Relaxed surfaces of LaAsS (Pnma)

Miller indices refer to the conventional cell with roughly a = 5.7 Å, b = 5.7 Å, c = 17.8 Å. A slab's termination, or an adsorbate's site, needn't be the most stable one. Unless it was free, the lattice is the bulk crystal's, which may come from another functional.

A (001) slab (8 As, 8 La and 8 S atoms), relaxed in r2SCAN:
24
Lattice="5.7398 0 0 0 5.7507 0 0 0 31.1041" pbc="T T F"
S 1.435 0.036 7.797
S 4.305 2.907 7.841
La 4.305 0.042 8.497
La 1.435 2.919 8.642
As 3.056 4.543 11.1
As 5.553 4.543 11.1
As 0.184 1.223 11.179
As 2.685 1.223 11.179
La 4.305 2.828 13.682
La 1.435 5.693 13.784
S 1.435 2.838 14.366
S 4.305 5.709 14.452
S 4.305 2.834 16.652
S 1.435 5.713 16.738
La 1.435 2.818 17.32
La 4.305 5.703 17.423
As 0.184 4.098 19.925
As 2.685 4.098 19.925
As 3.056 1.668 20.004
As 5.553 1.668 20.004
La 1.435 0.043 22.463
La 4.305 2.917 22.608
S 4.305 0.032 23.263
S 1.435 2.912 23.307

A (101) slab (16 As, 16 La and 16 S atoms), relaxed in r2SCAN:
48
Lattice="5.7398 0 0 0 18.5768 0 0 0 25.1098" pbc="T T F"
S 4.305 3.563 8.035
S 1.435 12.843 7.969
La 4.305 13.412 8.118
La 1.435 4.152 8.201
As 3.062 16.449 8.648
As 5.547 16.449 8.648
As 3.057 7.083 8.663
As 5.553 7.083 8.663
S 4.305 10.692 8.758
S 1.435 1.445 8.861
La 1.435 10.037 8.931
La 4.305 0.791 9.028
La 1.435 14.298 10.6
La 4.305 5.05 10.71
As 0.186 7.913 10.929
As 2.684 7.913 10.929
S 4.305 13.626 10.874
S 1.435 4.382 10.961
As 0.178 17.133 10.967
As 2.692 17.133 10.967
S 4.305 2.181 11.546
S 1.435 11.437 11.464
La 4.305 10.748 11.684
La 1.435 1.503 11.78
La 4.305 15.294 13.33
La 1.435 6.048 13.426
S 4.305 5.359 13.646
S 1.435 14.616 13.564
S 4.305 12.415 14.149
As 3.048 18.24 14.143
As 5.562 18.24 14.143
S 1.435 3.17 14.235
As 3.056 8.883 14.181
As 5.554 8.883 14.181
La 1.435 11.746 14.4
La 4.305 2.498 14.51
La 1.435 16.005 16.082
La 4.305 6.76 16.179
S 4.305 15.352 16.248
S 1.435 6.105 16.352
As 0.187 9.714 16.447
As 2.683 9.714 16.447
As 0.193 0.348 16.462
As 2.677 0.348 16.462
La 4.305 12.645 16.909
La 1.435 3.384 16.992
S 4.305 3.953 17.141
S 1.435 13.233 17.075
